Relaxed point defects in Mg4CdSe5 (P3m1)

Each is one defect in a periodic cell, named by the atoms that it adds and removes. Nearby atoms may have rearranged, and its site needn't be the most stable one. Unless it was free, the lattice is the bulk crystal's, which may come from another functional.

Tl in place of one Cd atom (Cd7Mg32Se40Tl, charge +1), loosely relaxed in r2SCAN+rVV10:
80
Lattice="8.4631 0 0 4.2316 7.3293 0 0 0 34.205" pbc="T T T"
Mg 0.019 0.007 0.125
Mg 4.249 0.018 0.093
Mg 6.363 3.684 0.123
Mg 10.583 3.675 0.111
Se 4.247 2.468 0.812
Se 8.477 2.455 0.811
Se 6.374 6.129 0.829
Se 10.598 6.123 0.816
Mg 4.223 2.438 3.425
Mg 8.455 2.435 3.431
Mg 6.345 6.103 3.438
Mg 10.571 6.102 3.428
Se 6.335 3.653 4.165
Se 10.565 3.654 4.164
Se 8.454 7.322 4.17
Se 12.682 7.317 4.166
Mg 0.013 0.012 6.766
Mg 4.246 0.013 6.768
Mg 2.129 3.677 6.764
Mg 6.36 3.676 6.765
Se 4.249 2.461 7.524
Se 8.481 2.46 7.522
Se 6.366 6.124 7.521
Se 10.598 6.124 7.524
Mg 4.224 2.436 10.111
Mg 8.455 2.436 10.109
Mg 6.339 6.1 10.109
Mg 10.571 6.1 10.111
Se 6.335 3.653 10.893
Se 10.566 3.653 10.893
Se 8.45 7.317 10.892
Se 12.682 7.318 10.892
Mg 0.013 0.012 13.467
Mg 4.244 0.012 13.467
Mg 2.128 3.676 13.468
Mg 6.36 3.677 13.468
Se 4.249 2.459 14.27
Se 8.481 2.459 14.27
Se 6.365 6.124 14.271
Se 10.597 6.124 14.27
Mg 4.22 2.431 16.83
Mg 8.451 2.431 16.83
Mg 6.336 6.097 16.831
Mg 10.566 6.096 16.83
Se 6.33 3.649 17.649
Se 10.562 3.649 17.649
Se 12.677 7.313 17.649
Se 8.447 7.314 17.653
Mg 0.018 0.014 20.197
Mg 4.25 0.016 20.202
Mg 2.134 3.68 20.196
Mg 6.364 3.681 20.197
Se 4.253 2.465 21.019
Se 8.485 2.462 21.014
Se 6.369 6.126 21.018
Se 10.603 6.125 21.019
Cd 4.188 2.41 23.634
Cd 8.42 2.404 23.626
Cd 6.306 6.069 23.634
Cd 10.539 6.065 23.635
Se 8.44 7.308 24.639
Se 6.327 3.639 24.659
Se 10.547 3.637 24.667
Se 12.67 7.31 24.657
Mg 4.256 0.021 27.163
Mg 2.157 3.693 27.195
Mg 6.341 3.69 27.186
Mg 4.248 7.315 27.183
Se 4.255 2.458 28.03
Se 6.38 6.131 28.004
Se 10.597 6.131 28.026
Se 8.481 2.456 28.071
Cd 4.187 2.397 30.643
Cd 6.413 6.131 30.605
Cd 10.512 6.086 30.636
Tl 8.389 2.383 30.729
Se 4.245 0.01 31.695
Se 10.531 3.641 31.669
Se 6.314 3.704 31.674
Se 4.249 7.259 31.675

Tl in place of one Cd atom (Cd7Mg32Se40Tl, charge -1), relaxed in r2SCAN+rVV10:
80
Lattice="8.4631 0 0 4.2316 7.3293 0 0 0 34.205" pbc="T T T"
Mg 4.24 0.016 0.031
Mg 8.472 0.041 0.026
Mg 6.356 3.703 0.006
Mg 10.586 3.696 0.005
Se 4.245 2.472 0.829
Se 8.474 2.488 0.841
Se 10.598 6.138 0.846
Se 6.354 6.143 0.85
Mg 4.214 2.429 3.39
Mg 8.446 2.438 3.399
Mg 6.331 6.099 3.406
Mg 10.561 6.095 3.403
Se 6.321 3.649 4.207
Se 10.56 3.647 4.214
Se 8.442 7.314 4.227
Se 12.671 7.318 4.206
Mg 2.125 3.662 6.785
Mg 6.35 3.663 6.775
Mg 4.237 7.322 6.772
Mg 8.47 7.326 6.806
Se 8.471 2.44 7.556
Se 4.245 2.452 7.578
Se 6.349 6.103 7.575
Se 10.6 6.105 7.578
Mg 8.444 2.39 10.128
Mg 4.221 2.417 10.162
Mg 6.309 6.049 10.161
Mg 10.585 6.058 10.165
Se 8.438 7.276 10.836
Se 2.08 3.604 10.919
Se 6.345 3.602 10.951
Se 4.214 7.294 10.964
Mg 8.453 7.263 13.403
Mg 10.518 3.565 13.522
Mg 6.408 3.56 13.559
Mg 4.234 7.323 13.58
Se 4.229 2.362 14.172
Se 6.377 6.046 14.206
Se 10.554 6.05 14.169
Se 8.478 2.382 14.484
Mg 4.187 2.286 16.743
Mg 10.494 5.981 16.736
Mg 6.369 5.976 16.768
Mg 8.436 2.278 17.347
Se 2.172 3.586 17.543
Se 6.211 3.566 17.516
Se 4.192 7.033 17.464
Se 8.43 7.206 17.664
Se 8.435 2.217 20.133
Mg 2.145 3.534 20.128
Mg 6.252 3.535 20.104
Mg 4.208 7.025 20.053
Mg 8.442 7.191 20.281
Se 6.324 5.943 21.034
Se 4.206 2.316 21.093
Se 10.569 5.95 21.065
Tl 8.538 3.348 23.123
Cd 4.193 2.366 23.793
Cd 6.072 6.142 23.78
Cd 10.772 6.256 23.763
Se 8.463 0.542 24.504
Se 8.442 7.211 24.639
Se 6.219 3.731 24.772
Se 2.357 3.873 24.845
Mg 8.462 0.201 27.046
Mg 4.248 0.058 27.189
Mg 2.21 3.792 27.331
Mg 6.31 3.794 27.272
Se 8.487 2.613 28.027
Se 6.307 6.271 28.005
Se 10.644 6.27 28.045
Se 4.276 2.469 28.126
Cd 8.423 2.481 30.63
Cd 6.274 6.139 30.627
Cd 4.195 2.406 30.737
Cd 10.572 6.153 30.661
Se 8.447 0.07 31.687
Se 6.323 3.713 31.664
Se 10.56 3.711 31.664
Se 8.433 7.296 31.694

Tl in place of one Cd atom (Cd7Mg32Se40Tl, atomic moments summing to 0.7 μB), loosely relaxed in r2SCAN+rVV10:
80
Lattice="8.4631 0 0 4.2316 7.3293 0 0 0 34.205" pbc="T T T"
Mg 0.017 0.017 0.02
Mg 4.249 0.015 0.048
Mg 2.13 3.678 0.024
Mg 6.367 3.678 0.021
Se 4.254 2.467 0.815
Se 8.485 2.461 0.814
Se 6.365 6.124 0.814
Se 10.605 6.125 0.815
Mg 4.224 2.436 3.376
Mg 8.455 2.434 3.375
Mg 6.338 6.098 3.375
Mg 10.572 6.098 3.376
Se 6.335 3.651 4.169
Se 10.565 3.651 4.171
Se 8.45 7.316 4.17
Se 12.682 7.317 4.17
Mg 0.015 0.012 6.731
Mg 4.247 0.013 6.735
Mg 2.131 3.678 6.733
Mg 6.362 3.678 6.731
Se 4.252 2.462 7.528
Se 8.482 2.46 7.523
Se 6.365 6.124 7.526
Se 10.6 6.125 7.527
Mg 4.225 2.439 10.093
Mg 8.453 2.433 10.085
Mg 6.333 6.096 10.091
Mg 10.576 6.097 10.093
Se 10.561 3.649 10.887
Se 6.338 3.65 10.895
Se 8.449 7.315 10.863
Se 12.682 7.32 10.896
Mg 4.241 0.007 13.423
Mg 0.013 0.022 13.465
Mg 6.371 3.668 13.464
Mg 10.579 3.667 13.454
Se 4.247 2.449 14.223
Se 6.37 6.124 14.236
Se 10.588 6.123 14.224
Se 8.482 2.458 14.296
Mg 4.215 2.418 16.782
Mg 6.346 6.098 16.794
Mg 10.554 6.095 16.783
Mg 8.451 2.428 16.885
Se 2.123 3.66 17.596
Se 6.301 3.658 17.586
Se 4.211 7.277 17.584
Se 8.448 7.312 17.637
Mg 6.325 3.682 20.149
Mg 4.238 7.295 20.147
Mg 4.247 0.008 20.212
Mg 2.16 3.688 20.161
Se 8.479 2.449 20.728
Se 4.248 2.455 21.032
Se 6.36 6.114 21.002
Se 10.597 6.115 21.029
Tl 8.399 2.407 23.61
Cd 4.186 2.421 23.685
Cd 6.328 6.086 23.656
Cd 10.55 6.065 23.683
Se 2.145 3.675 24.739
Se 4.218 7.212 24.75
Se 8.452 7.315 24.658
Se 6.233 3.706 24.754
Mg 4.247 0.009 27.242
Mg 2.157 3.688 27.302
Mg 6.348 3.684 27.312
Mg 4.248 7.326 27.309
Se 8.49 2.463 28.025
Se 4.255 2.437 28.075
Se 6.381 6.132 28.068
Se 10.586 6.134 28.07
Cd 4.2 2.401 30.718
Cd 8.437 2.418 30.672
Cd 6.322 6.082 30.713
Cd 10.54 6.084 30.713
Se 6.338 3.644 31.662
Se 10.561 3.648 31.667
Se 8.445 7.309 31.697
Se 12.678 7.322 31.661

Ag in place of one Cd atom (AgCd17Mg72Se90, charge -1), relaxed in r2SCAN+rVV10:
180
Lattice="12.6947 0 0 6.3473 10.9939 0 0 0 34.205" pbc="T T T"
Se 4.241 2.451 0.782
Se 8.472 2.451 0.781
Se 12.703 2.451 0.784
Se 6.357 6.116 0.78
Se 10.588 6.116 0.781
Se 14.819 6.116 0.781
Se 8.472 9.78 0.781
Se 12.704 9.78 0.779
Se 16.935 9.78 0.781
Mg 4.227 2.438 3.343
Mg 8.459 2.438 3.342
Mg 12.69 2.438 3.344
Mg 6.343 6.103 3.342
Mg 10.575 6.103 3.342
Mg 14.806 6.103 3.342
Mg 8.458 9.767 3.342
Mg 12.69 9.768 3.341
Mg 16.921 9.767 3.342
Se 6.343 3.66 4.159
Se 10.573 3.659 4.159
Se 14.805 3.659 4.159
Se 8.458 7.324 4.158
Se 12.689 7.324 4.159
Se 16.921 7.323 4.159
Se 10.574 10.989 4.159
Se 14.805 10.988 4.158
Se 19.036 10.988 4.159
Mg 0.008 0.007 6.725
Mg 4.239 0.006 6.726
Mg 8.471 0.006 6.725
Mg 2.123 3.671 6.726
Mg 6.354 3.67 6.726
Mg 10.586 3.671 6.725
Mg 4.238 7.336 6.726
Mg 8.47 7.335 6.725
Mg 12.702 7.335 6.726
Se 8.472 2.45 7.532
Se 4.239 2.45 7.533
Se 12.703 2.45 7.533
Se 6.355 6.115 7.53
Se 10.586 6.114 7.533
Se 14.818 6.114 7.535
Se 8.471 9.779 7.532
Se 12.703 9.779 7.531
Se 16.935 9.78 7.533
Mg 4.224 2.44 10.107
Mg 8.461 2.439 10.106
Mg 12.69 2.438 10.106
Mg 6.344 6.103 10.103
Mg 10.574 6.1 10.106
Mg 14.806 6.1 10.109
Mg 8.456 9.769 10.106
Mg 12.69 9.768 10.104
Mg 16.924 9.77 10.106
Se 6.343 3.66 10.899
Se 10.576 3.658 10.912
Se 14.802 3.658 10.911
Se 8.458 7.324 10.901
Se 12.688 7.324 10.9
Se 16.922 7.325 10.899
Se 10.573 10.988 10.9
Se 14.806 10.989 10.901
Se 19.037 10.991 10.912
Mg 0.007 0.012 13.495
Mg 4.24 0.003 13.479
Mg 8.468 0.004 13.481
Mg 2.117 3.666 13.495
Mg 6.356 3.671 13.479
Mg 10.591 3.666 13.495
Mg 4.24 7.335 13.478
Mg 8.47 7.335 13.481
Mg 12.7 7.336 13.479
Se 4.244 2.446 14.263
Se 8.467 2.446 14.267
Se 12.702 2.449 14.3
Se 6.355 6.114 14.274
Se 10.586 6.117 14.269
Se 14.818 6.119 14.262
Se 8.474 9.776 14.269
Se 12.702 9.777 14.276
Se 16.93 9.777 14.268
Mg 4.234 2.434 16.847
Mg 14.807 6.109 16.846
Mg 8.454 2.435 16.853
Mg 12.687 2.436 16.905
Mg 6.343 6.103 16.86
Mg 10.571 6.103 16.854
Mg 8.459 9.763 16.854
Mg 12.688 9.764 16.863
Mg 16.918 9.764 16.853
Se 2.131 3.67 17.609
Se 6.342 3.658 17.644
Se 10.553 3.667 17.622
Se 8.458 7.323 17.649
Se 12.688 7.32 17.648
Se 16.92 7.323 17.644
Se 6.34 10.965 17.622
Se 10.572 10.987 17.647
Se 14.803 10.986 17.65
Mg 0.009 0.013 20.222
Mg 4.232 0.009 20.241
Mg 8.474 0.006 20.243
Mg 2.131 3.675 20.203
Mg 6.359 3.665 20.236
Mg 10.591 3.667 20.222
Mg 4.238 7.341 20.237
Mg 8.474 7.338 20.243
Mg 12.702 7.324 20.242
Se 12.714 2.457 20.837
Se 8.471 2.449 21.011
Se 4.245 2.453 21.005
Se 6.355 6.113 21.01
Se 10.583 6.113 21.012
Se 14.825 6.115 21.006
Se 8.469 9.777 21.011
Se 12.7 9.775 21.002
Se 16.936 9.779 21.01
Ag 12.648 2.414 23.423
Cd 8.487 2.445 23.688
Cd 4.153 2.451 23.679
Cd 10.551 6.023 23.688
Cd 14.787 6.017 23.68
Cd 6.323 6.087 23.681
Cd 12.663 9.742 23.664
Cd 8.38 9.783 23.688
Cd 16.948 9.78 23.688
Se 12.667 0.062 24.614
Se 6.325 3.633 24.613
Se 10.619 3.604 24.617
Se 14.721 3.602 24.615
Se 8.454 7.32 24.615
Se 12.677 7.303 24.612
Se 16.893 7.317 24.613
Se 10.555 10.977 24.612
Se 14.784 10.971 24.615
Mg 12.701 0.014 27.138
Mg 2.124 3.669 27.137
Mg 10.591 3.667 27.14
Mg 4.238 0.007 27.17
Mg 8.469 0.005 27.173
Mg 6.356 3.669 27.17
Mg 4.238 7.337 27.17
Mg 8.472 7.337 27.172
Mg 12.704 7.332 27.17
Se 4.242 2.45 27.982
Se 8.472 2.449 27.981
Se 12.706 2.452 27.982
Se 6.355 6.114 27.983
Se 10.587 6.113 27.979
Se 14.82 6.114 27.981
Se 8.469 9.781 27.979
Se 12.701 9.776 27.983
Se 16.935 9.78 27.98
Cd 4.208 2.427 30.616
Cd 8.447 2.427 30.616
Cd 12.675 2.425 30.606
Cd 6.327 6.09 30.622
Cd 10.56 6.083 30.614
Cd 14.791 6.084 30.616
Cd 8.439 9.757 30.613
Cd 12.673 9.753 30.622
Cd 16.91 9.757 30.615
Se 6.333 3.649 31.61
Se 10.567 3.648 31.615
Se 14.793 3.649 31.615
Se 8.451 7.317 31.608
Se 12.68 7.312 31.609
Se 16.909 7.317 31.609
Se 10.562 10.98 31.609
Se 14.796 10.98 31.608
Se 19.027 10.983 31.614
Mg 0.008 0.008 34.167
Mg 4.239 0.007 34.165
Mg 8.472 0.008 34.165
Mg 2.124 3.671 34.168
Mg 6.356 3.672 34.166
Mg 10.588 3.672 34.168
Mg 4.24 7.337 34.165
Mg 8.472 7.337 34.164
Mg 12.703 7.336 34.165

Ag in place of one Cd atom (AgCd17Mg72Se90, atomic moments summing to 0.7 μB), relaxed in r2SCAN+rVV10:
180
Lattice="12.6947 0 0 6.3473 10.9939 0 0 0 34.205" pbc="T T T"
Se 4.238 2.448 0.789
Se 8.468 2.448 0.79
Se 12.7 2.448 0.79
Se 6.353 6.112 0.789
Se 10.584 6.114 0.789
Se 14.816 6.113 0.789
Se 8.469 9.777 0.79
Se 12.701 9.778 0.788
Se 16.931 9.777 0.79
Mg 4.228 2.439 3.36
Mg 8.459 2.439 3.36
Mg 12.691 2.439 3.36
Mg 6.343 6.104 3.36
Mg 10.575 6.104 3.359
Mg 14.806 6.103 3.359
Mg 8.459 9.768 3.36
Mg 12.69 9.769 3.358
Mg 16.921 9.768 3.36
Se 6.344 3.661 4.164
Se 10.575 3.661 4.164
Se 14.807 3.66 4.164
Se 8.459 7.325 4.164
Se 12.691 7.326 4.164
Se 16.922 7.325 4.164
Se 10.575 10.99 4.164
Se 14.806 10.989 4.164
Se 19.037 10.989 4.164
Mg 0.006 0.005 6.733
Mg 4.238 0.004 6.734
Mg 8.469 0.004 6.734
Mg 2.121 3.67 6.734
Mg 6.353 3.669 6.734
Mg 10.585 3.669 6.733
Mg 4.237 7.334 6.734
Mg 8.469 7.334 6.733
Mg 12.7 7.333 6.734
Se 4.237 2.447 7.539
Se 8.469 2.448 7.539
Se 12.7 2.448 7.539
Se 6.353 6.112 7.538
Se 10.584 6.112 7.54
Se 14.816 6.113 7.54
Se 8.469 9.777 7.539
Se 12.701 9.777 7.539
Se 16.932 9.777 7.539
Mg 4.227 2.439 10.109
Mg 8.46 2.439 10.109
Mg 12.691 2.439 10.109
Mg 6.344 6.103 10.107
Mg 10.575 6.102 10.11
Mg 14.806 6.102 10.11
Mg 8.458 9.769 10.109
Mg 12.691 9.768 10.108
Mg 16.924 9.769 10.109
Se 6.343 3.66 10.91
Se 10.575 3.659 10.915
Se 14.805 3.659 10.915
Se 4.228 7.325 10.91
Se 8.459 7.325 10.91
Se 12.69 7.325 10.91
Se 10.575 10.989 10.91
Se 14.807 10.989 10.91
Se 19.039 10.991 10.915
Mg 0.006 0.006 13.486
Mg 4.237 0.002 13.479
Mg 8.468 0.002 13.479
Mg 2.118 3.666 13.486
Mg 6.353 3.668 13.479
Mg 10.587 3.666 13.486
Mg 4.238 7.333 13.479
Mg 8.468 7.332 13.479
Mg 12.699 7.333 13.479
Se 4.239 2.445 14.277
Se 8.467 2.445 14.279
Se 12.699 2.446 14.295
Se 6.353 6.111 14.284
Se 10.584 6.112 14.28
Se 14.815 6.114 14.276
Se 8.47 9.774 14.281
Se 12.7 9.775 14.284
Se 16.93 9.775 14.28
Mg 4.229 2.434 16.846
Mg 8.457 2.435 16.849
Mg 10.573 6.102 16.85
Mg 14.806 6.104 16.845
Mg 16.92 9.765 16.85
Mg 12.688 2.434 16.872
Mg 6.342 6.1 16.854
Mg 8.458 9.763 16.85
Mg 12.689 9.764 16.854
Se 2.12 3.663 17.64
Se 10.564 3.663 17.647
Se 6.342 10.975 17.649
Se 6.342 3.655 17.661
Se 8.458 7.321 17.659
Se 12.69 7.321 17.662
Se 16.92 7.323 17.66
Se 10.573 10.986 17.661
Se 14.804 10.986 17.663
Mg 4.232 0.001 20.234
Mg 8.478 0.006 20.237
Mg 12.708 0.027 20.226
Mg 6.356 3.665 20.233
Mg 10.609 3.662 20.224
Mg 14.793 3.654 20.212
Mg 4.238 7.335 20.232
Mg 8.472 7.334 20.231
Mg 12.7 7.326 20.235
Se 4.231 2.449 21.025
Se 12.699 2.446 20.987
Se 8.476 2.452 21.03
Se 6.353 6.109 21.025
Se 10.583 6.11 21.025
Se 14.82 6.102 21.026
Se 8.467 9.772 21.027
Se 12.704 9.776 21.021
Se 16.941 9.777 21.03
Ag 12.665 2.43 23.608
Cd 4.165 2.392 23.666
Cd 8.487 2.431 23.675
Cd 6.32 6.081 23.671
Cd 10.543 6.068 23.674
Cd 14.758 6.058 23.669
Cd 8.406 9.745 23.677
Cd 12.68 9.749 23.664
Cd 16.944 9.781 23.677
Se 6.314 3.626 24.631
Se 12.67 7.314 24.649
Se 16.89 7.307 24.635
Se 10.56 10.956 24.648
Se 14.806 10.981 24.644
Se 12.704 0.034 24.652
Se 14.732 3.61 24.659
Se 10.613 3.652 24.657
Se 8.436 7.302 24.652
Mg 0.014 0.001 27.207
Mg 4.236 0.001 27.223
Mg 8.472 0.005 27.218
Mg 6.351 3.668 27.217
Mg 10.587 3.678 27.218
Mg 14.798 3.66 27.246
Mg 4.238 7.333 27.217
Mg 8.468 7.334 27.224
Mg 12.699 7.334 27.224
Se 4.236 2.448 27.999
Se 12.69 2.44 28.019
Se 8.467 2.45 27.997
Se 6.351 6.109 28
Se 10.585 6.119 28.011
Se 14.818 6.111 28.001
Se 8.472 9.775 28.01
Se 12.704 9.778 28.002
Se 16.934 9.775 27.997
Cd 4.21 2.425 30.655
Cd 8.445 2.426 30.652
Cd 12.672 2.424 30.663
Cd 6.327 6.09 30.654
Cd 10.558 6.09 30.659
Cd 14.791 6.09 30.656
Cd 8.442 9.754 30.658
Cd 12.675 9.754 30.655
Cd 16.909 9.756 30.65
Se 6.331 3.649 31.622
Se 10.56 3.65 31.63
Se 14.794 3.65 31.627
Se 8.444 7.313 31.627
Se 12.679 7.314 31.626
Se 16.91 7.316 31.623
Se 10.563 10.979 31.625
Se 14.795 10.979 31.622
Se 19.025 10.977 31.631
Mg 0.005 0.004 34.2
Mg 4.237 0.005 34.197
Mg 8.469 0.006 34.195
Mg 2.122 3.67 34.199
Mg 6.353 3.67 34.195
Mg 10.584 3.67 34.2
Mg 4.238 7.334 34.196
Mg 8.468 7.334 34.197
Mg 12.7 7.334 34.197

Ge in place of one Se atom (Cd8GeMg32Se39, charge -2), relaxed in r2SCAN+rVV10:
80
Lattice="8.4631 0 0 4.2316 7.3293 0 0 0 34.205" pbc="T T T"
Se 4.274 2.542 0.846
Se 8.505 2.513 0.814
Se 6.386 6.183 0.814
Se 10.63 6.189 0.823
Mg 4.24 2.477 3.38
Mg 8.472 2.464 3.355
Mg 6.353 6.129 3.354
Mg 10.592 6.134 3.361
Se 4.234 0.02 4.218
Se 8.47 0.019 4.224
Se 6.357 3.684 4.229
Se 10.575 3.688 4.229
Mg 0.025 0.03 6.785
Mg 4.255 0.032 6.781
Mg 2.135 3.697 6.793
Mg 6.375 3.692 6.792
Se 4.259 2.477 7.602
Se 8.492 2.472 7.609
Se 6.378 6.142 7.598
Se 10.606 6.146 7.603
Mg 4.224 2.439 10.195
Mg 8.458 2.431 10.199
Mg 6.346 6.106 10.183
Mg 10.571 6.11 10.193
Se 6.338 3.658 10.956
Se 10.564 3.66 10.96
Se 4.225 7.31 10.971
Se 8.45 7.321 10.974
Mg 6.359 3.671 13.568
Mg 10.574 3.671 13.575
Mg 4.247 7.303 13.591
Mg 8.466 7.324 13.597
Se 8.469 2.431 14.292
Se 4.241 2.459 14.279
Se 6.366 6.099 14.344
Se 10.588 6.108 14.326
Mg 4.215 2.443 16.904
Mg 8.433 2.375 16.923
Mg 6.347 6.055 17.017
Mg 10.556 6.062 16.984
Se 4.217 0.007 17.592
Se 10.535 3.596 17.604
Se 4.212 7.268 17.633
Se 6.333 3.595 17.655
Mg 4.244 0.049 20.247
Mg 10.467 3.547 20.264
Mg 6.402 3.567 20.334
Mg 4.229 7.27 20.304
Se 10.538 6.03 20.809
Se 6.414 6.065 20.821
Se 4.199 2.483 20.985
Se 8.444 2.317 21.092
Cd 10.733 5.857 23.538
Cd 6.507 6.339 23.558
Cd 4.055 2.672 23.773
Cd 7.978 1.449 24.282
Se 4.473 0.122 24.448
Se 10.132 3.393 24.453
Se 6.403 3.594 24.486
Ge 4.389 6.282 24.861
Mg 10.594 3.887 26.899
Mg 4.27 0.146 26.988
Mg 6.307 3.873 26.987
Mg 8.493 0.128 27.134
Se 4.212 2.613 27.879
Se 8.471 2.631 27.928
Se 6.442 6.273 28.009
Se 10.561 6.263 27.992
Cd 4.181 2.512 30.475
Cd 8.431 2.483 30.5
Cd 6.388 6.147 30.58
Cd 10.485 6.141 30.566
Se 8.452 0.042 31.574
Se 6.327 3.702 31.607
Se 10.561 3.712 31.626
Se 4.225 0.132 31.671
Mg 8.504 0.075 34.092
Mg 6.386 3.734 34.124
Mg 10.616 3.74 34.14
Mg 4.273 0.096 34.18

Ge in place of one Se atom (Cd8GeMg32Se39), relaxed in r2SCAN+rVV10:
80
Lattice="8.4631 0 0 4.2316 7.3293 0 0 0 34.205" pbc="T T T"
Mg 4.25 0.061 0.025
Mg 10.596 3.726 0.014
Mg 6.367 3.671 0.056
Se 4.234 2.498 0.833
Se 8.507 2.466 0.798
Se 6.367 6.143 0.777
Se 10.597 6.168 0.813
Mg 6.346 6.113 3.349
Mg 8.471 2.441 3.365
Mg 4.219 2.457 3.392
Mg 10.576 6.123 3.377
Se 4.217 0.003 4.171
Se 6.348 3.664 4.158
Se 10.563 3.677 4.182
Se 4.232 7.326 4.168
Mg 0.025 0.019 6.733
Mg 4.246 0.021 6.737
Mg 2.129 3.689 6.746
Mg 6.372 3.683 6.726
Se 4.257 2.472 7.528
Se 8.485 2.463 7.542
Se 6.371 6.126 7.536
Se 10.604 6.14 7.532
Mg 4.226 2.442 10.095
Mg 8.456 2.431 10.109
Mg 6.339 6.094 10.101
Mg 10.577 6.106 10.097
Se 6.336 3.65 10.91
Se 10.567 3.658 10.894
Se 4.225 7.313 10.916
Se 8.45 7.32 10.882
Mg 4.246 0.002 13.443
Mg 2.127 3.677 13.462
Mg 6.364 3.662 13.478
Mg 4.256 7.326 13.487
Se 4.242 2.444 14.253
Se 8.49 2.45 14.265
Se 6.386 6.108 14.276
Se 10.591 6.123 14.27
Mg 4.21 2.396 16.813
Mg 8.475 2.409 16.831
Mg 6.388 6.059 16.845
Mg 10.57 6.095 16.838
Se 2.114 3.646 17.625
Se 6.329 3.594 17.6
Se 4.254 7.279 17.57
Se 8.467 7.309 17.711
Mg 4.322 7.306 20.122
Mg 6.354 3.58 20.159
Mg 2.147 3.7 20.187
Mg 4.285 0.039 20.303
Se 8.514 2.425 20.898
Se 6.431 6.023 20.914
Se 10.675 6.151 20.999
Se 4.221 2.489 21.116
Cd 11.76 5.97 23.421
Cd 8.526 2.163 23.539
Cd 6.153 5.514 23.494
Cd 3.836 2.585 23.795
Se 6.307 3.193 24.646
Se 10.22 4.137 24.556
Se 3.204 0.195 24.765
Ge 0.632 0.123 25.002
Mg 10.498 3.79 27.111
Mg 6.364 3.554 27.21
Mg 4.019 0.05 27.254
Mg 4.333 7.237 27.565
Se 10.477 6.243 27.941
Se 4.133 2.528 27.952
Se 8.521 2.435 28.063
Se 6.415 5.915 28.231
Cd 4.138 2.476 30.605
Cd 10.468 6.156 30.598
Cd 8.472 2.473 30.697
Cd 6.333 6.005 30.872
Se 12.649 7.328 31.602
Se 4.189 0.073 31.665
Se 6.308 3.546 31.707
Se 10.563 3.756 31.65
Mg 8.472 0.029 34.174

Ge in place of one Se atom (Cd8GeMg32Se39, charge +2), relaxed in r2SCAN+rVV10:
80
Lattice="8.4631 0 0 4.2316 7.3293 0 0 0 34.205" pbc="T T T"
Mg 6.294 3.745 0.106
Mg 10.538 3.848 0.233
Mg 4.204 0.238 0.266
Se 6.236 6.282 0.617
Se 8.427 2.585 0.786
Se 10.552 6.308 0.836
Se 4.187 2.664 0.928
Mg 8.405 2.52 3.41
Mg 6.253 6.194 3.36
Mg 4.171 2.562 3.522
Mg 10.539 6.219 3.452
Se 4.136 0.07 4.068
Se 8.419 0.089 4.147
Se 6.311 3.771 4.125
Se 10.488 3.769 4.136
Mg 4.192 0.049 6.69
Mg 6.344 3.736 6.734
Mg 10.545 3.734 6.74
Mg 8.458 0.061 6.751
Se 4.22 2.501 7.426
Se 10.554 6.188 7.449
Se 8.45 2.504 7.489
Se 6.339 6.168 7.494
Mg 4.208 2.419 10.022
Mg 10.543 6.095 10.035
Mg 8.445 2.416 10.067
Mg 6.335 6.077 10.071
Se 6.317 3.622 10.835
Se 10.559 3.644 10.819
Se 8.436 7.31 10.847
Se 12.666 7.286 10.821
Mg 2.144 3.609 13.38
Mg 6.377 3.578 13.395
Mg 4.261 7.235 13.375
Mg 8.484 7.271 13.41
Se 4.254 2.39 14.223
Se 8.511 2.35 14.185
Se 6.381 6.023 14.22
Se 10.609 6.049 14.232
Mg 8.523 2.221 16.713
Mg 4.241 2.306 16.756
Mg 6.37 5.901 16.758
Mg 10.598 5.963 16.769
Se 6.417 3.43 17.582
Se 2.108 3.51 17.617
Se 8.456 7.181 17.581
Se 4.273 7.126 17.68
Mg 6.615 3.365 20.086
Mg 2.167 3.518 20.136
Mg 8.581 7.224 20.084
Mg 4.448 7.144 20.21
Se 4.36 2.367 20.898
Se 6.582 5.804 20.962
Se 10.68 6.014 20.965
Se 8.687 2.196 21.232
Cd 6.209 4.967 23.37
Cd 9.854 5.883 23.375
Cd 4.242 2.452 23.462
Cd 8.965 1.94 23.929
Se 3.913 0.11 24.628
Se 6.611 2.81 24.73
Se 2.314 3.867 24.674
Ge 5.618 6.941 24.869
Mg 6.274 3.74 27.099
Mg 4.141 0.222 27.216
Mg 10.557 3.887 27.236
Se 6.024 6.365 27.309
Se 4.165 2.632 28.042
Se 8.433 2.706 28.023
Se 10.382 6.288 28.142
Mg 8.324 0.21 28.568
Cd 4.112 2.678 30.651
Cd 8.526 2.887 30.658
Cd 10.256 6.213 30.82
Se 8.344 0.26 31.287
Se 6.301 3.71 31.683
Se 4.187 0.358 31.85
Se 10.6 3.878 31.835
Cd 6.288 6.256 31.801
Mg 8.321 0.216 34.156
